Relaxed surfaces of ScRh5 (Cmmm)

Miller indices refer to the conventional cell with roughly a = 3.9 Å, b = 11.8 Å, c = 3.9 Å. A slab's termination, or an adsorbate's site, needn't be the most stable one. Unless it was free, the lattice is the bulk crystal's, which may come from another functional.

A (131) slab (20 Rh and 4 Sc atoms), relaxed in RPBE:
24
Lattice="5.5077 0 0 1.362 7.2724 0 0 0 21.77" pbc="T T F"
Sc 4.153 2.595 7.437
Rh 0.046 0.126 7.547
Rh 2.74 0.128 7.532
Rh 1.389 2.597 7.557
Rh 2.758 5.049 7.601
Rh 5.535 5.063 7.601
Sc 1.409 0.98 9.727
Rh 4.151 1.048 9.726
Rh 5.517 3.447 9.742
Rh 4.178 5.827 9.74
Rh 2.785 3.469 9.814
Rh 1.38 5.819 9.777
Rh 2.751 1.913 12.031
Rh 5.549 1.921 11.993
Rh 1.413 4.293 12.028
Rh 4.145 4.27 11.956
Rh 2.778 6.691 12.044
Sc 5.521 6.759 12.043
Rh 2.828 0.339 14.239
Rh 5.522 0.341 14.223
Rh 1.394 2.676 14.169
Rh 4.172 2.691 14.169
Rh 5.54 5.143 14.213
Sc 2.777 5.145 14.333

A (131) slab with CO added as an adsorbate (1 C, 1 O, 20 Rh and 4 Sc atoms), relaxed in RPBE with the first 12 atoms held:
26
Lattice="5.5077 0 0 1.362 7.2724 0 0 0 21.77" pbc="T T F"
Sc 4.153 2.595 6.187
Rh 0.046 0.126 6.297
Rh 2.74 0.128 6.282
Rh 1.389 2.597 6.307
Rh 2.758 5.049 6.351
Rh 5.535 5.063 6.351
Sc 1.409 0.98 8.477
Rh 4.151 1.048 8.476
Rh 5.517 3.447 8.492
Rh 1.38 5.819 8.527
Rh 4.178 5.827 8.49
Rh 2.785 3.469 8.564
Rh 5.546 1.925 10.721
Rh 4.142 4.257 10.696
Rh 2.764 1.905 10.767
Rh 1.42 4.287 10.773
Rh 2.785 6.689 10.779
Sc 5.528 6.748 10.836
Rh 1.376 2.658 12.906
Rh 4.165 2.73 12.908
Rh 2.793 0.36 13.066
Rh 5.544 0.351 13.055
Sc 2.776 5.145 13.082
Rh 5.53 5.141 13.066
C 5.549 6.755 14.381
O 5.546 6.768 15.583

A (131) slab with CO added as an adsorbate (1 C, 1 O, 20 Rh and 4 Sc atoms), relaxed in RPBE with the first 12 atoms held:
26
Lattice="5.5077 0 0 1.362 7.2724 0 0 0 21.77" pbc="T T F"
Sc 4.153 2.595 6.187
Rh 0.046 0.126 6.297
Rh 2.74 0.128 6.282
Rh 1.389 2.597 6.307
Rh 2.758 5.049 6.351
Rh 5.535 5.063 6.351
Sc 1.409 0.98 8.477
Rh 4.151 1.048 8.476
Rh 5.517 3.447 8.492
Rh 1.38 5.819 8.527
Rh 4.178 5.827 8.49
Rh 2.785 3.469 8.564
Rh 4.154 4.254 10.702
Rh 2.762 1.913 10.774
Rh 5.536 1.927 10.759
Rh 1.424 4.285 10.773
Rh 2.781 6.688 10.796
Sc 5.524 6.745 10.784
Rh 1.373 2.648 12.915
Rh 2.813 0.31 12.969
Rh 5.524 0.304 12.955
Rh 5.559 5.156 12.958
Rh 4.161 2.663 13.098
Sc 2.786 5.139 13.066
C 4.153 2.836 14.929
O 4.152 2.936 16.092
